Relaxed surfaces of Ba2VO4 (I4/mmm)

Miller indices refer to the conventional cell with roughly a = 4.0 Å, c = 13.3 Å. A slab's termination, or an adsorbate's site, needn't be the most stable one. Unless it was free, the lattice is the bulk crystal's, which may come from another functional.

A (001) slab with H added as an adsorbate (8 Ba, 1 H, 16 O and 4 V atoms, net moment 1 μB), relaxed in r2SCAN+U with the first 10 atoms held:
29
Lattice="5.7083 0 0 0 5.7083 0 0 0 26.086" pbc="T T F"
O 0.002 0.001 6.674
Ba 2.849 0.002 6.719
O 2.855 2.855 6.674
Ba 5.704 2.856 6.72
V 5.701 0.001 8.517
O 1.424 1.431 8.52
O 4.279 1.425 8.52
V 2.848 2.856 8.517
O 1.425 4.28 8.52
O 4.279 4.284 8.52
O 0 0.001 10.42
Ba 2.85 0.002 10.377
O 2.855 2.855 10.42
Ba 5.704 2.855 10.356
O 0.001 2.857 13.021
Ba 0.001 0.003 13.236
O 2.855 0.002 13.244
Ba 2.855 2.859 13.24
V 0.003 2.859 14.88
V 2.856 0.007 15.148
O 4.269 1.416 15.133
O 1.441 4.3 15.139
O 1.388 1.473 15.177
O 4.325 4.243 15.177
Ba 0.003 0.005 16.934
Ba 2.858 2.86 16.935
O 2.858 0.006 16.977
O 0.004 2.861 17.749
H 0.001 2.856 18.712

A (001) slab with H added as an adsorbate (8 Ba, 1 H, 16 O and 4 V atoms, net moment 1 μB), relaxed in r2SCAN+U with the first 10 atoms held:
29
Lattice="5.7083 0 0 0 5.7083 0 0 0 26.086" pbc="T T F"
O 0.002 0.001 6.674
Ba 2.849 0.002 6.719
O 2.855 2.855 6.674
Ba 5.704 2.856 6.72
V 5.701 0.001 8.517
O 1.424 1.431 8.52
O 4.279 1.425 8.52
V 2.848 2.856 8.517
O 1.425 4.28 8.52
O 4.279 4.284 8.52
O 0 0 10.422
Ba 2.85 0.002 10.378
O 2.854 2.855 10.421
Ba 5.704 2.856 10.357
O 5.705 2.856 13.022
O 2.851 0.002 13.246
Ba 5.706 0.001 13.235
Ba 2.852 2.856 13.241
V 5.706 2.856 14.882
V 2.851 0.002 15.15
O 1.437 1.415 15.141
O 4.265 4.297 15.141
O 4.32 1.471 15.181
O 1.382 4.241 15.181
Ba 5.706 0.002 16.935
Ba 2.851 2.856 16.937
O 2.851 0.002 16.978
O 5.706 2.855 17.753
H 5.706 2.856 18.716

A (001) slab with H added as an adsorbate (8 Ba, 1 H, 16 O and 4 V atoms, net moment 1 μB), relaxed in r2SCAN+U with the first 10 atoms held:
29
Lattice="5.7083 0 0 0 5.7083 0 0 0 26.086" pbc="T T F"
O 0.002 0.001 6.674
Ba 2.849 0.002 6.719
O 2.855 2.855 6.674
Ba 5.704 2.856 6.72
V 5.701 0.001 8.517
O 1.424 1.431 8.52
O 4.279 1.425 8.52
V 2.848 2.856 8.517
O 1.425 4.28 8.52
O 4.279 4.284 8.52
Ba 5.702 2.853 10.347
O 5.708 0 10.422
O 2.854 2.854 10.423
Ba 2.847 5.707 10.393
O 5.702 2.852 13.077
O 2.846 5.703 13.127
Ba 2.849 2.852 13.209
Ba 5.704 5.706 13.208
V 5.7 2.85 14.915
O 1.392 1.444 15.134
O 4.299 4.255 15.134
O 4.407 1.56 15.216
O 1.285 4.138 15.216
V 2.846 5.703 15.162
Ba 2.844 2.848 17.022
Ba 5.699 5.702 17.018
O 2.842 5.701 17.098
O 5.687 2.839 17.834
H 5.698 2.845 18.798

A (001) slab (8 Ba, 16 O and 4 V atoms), relaxed in r2SCAN+U with the first 10 atoms held:
28
Lattice="5.7083 0 0 0 5.7083 0 0 0 26.086" pbc="T T F"
O 0.002 0.001 6.674
Ba 2.849 0.002 6.719
O 2.855 2.855 6.674
Ba 5.704 2.856 6.72
V 5.701 0.001 8.517
O 1.424 1.431 8.52
O 4.279 1.425 8.52
V 2.848 2.856 8.517
O 1.425 4.28 8.52
O 4.279 4.284 8.52
O 0 0 10.416
Ba 2.85 0.001 10.374
O 2.854 2.855 10.416
Ba 5.704 2.855 10.374
O 2.851 0.002 13.169
Ba 5.705 0.001 13.212
Ba 2.851 2.855 13.212
O 5.705 2.856 13.169
V 2.851 0 15.068
O 1.423 1.428 15.065
O 4.279 1.428 15.065
V 5.705 2.854 15.068
O 1.425 4.282 15.065
O 4.278 4.282 15.065
O 2.851 0.002 16.911
Ba 5.705 0 16.866
Ba 2.851 2.854 16.867
O 5.705 2.856 16.911
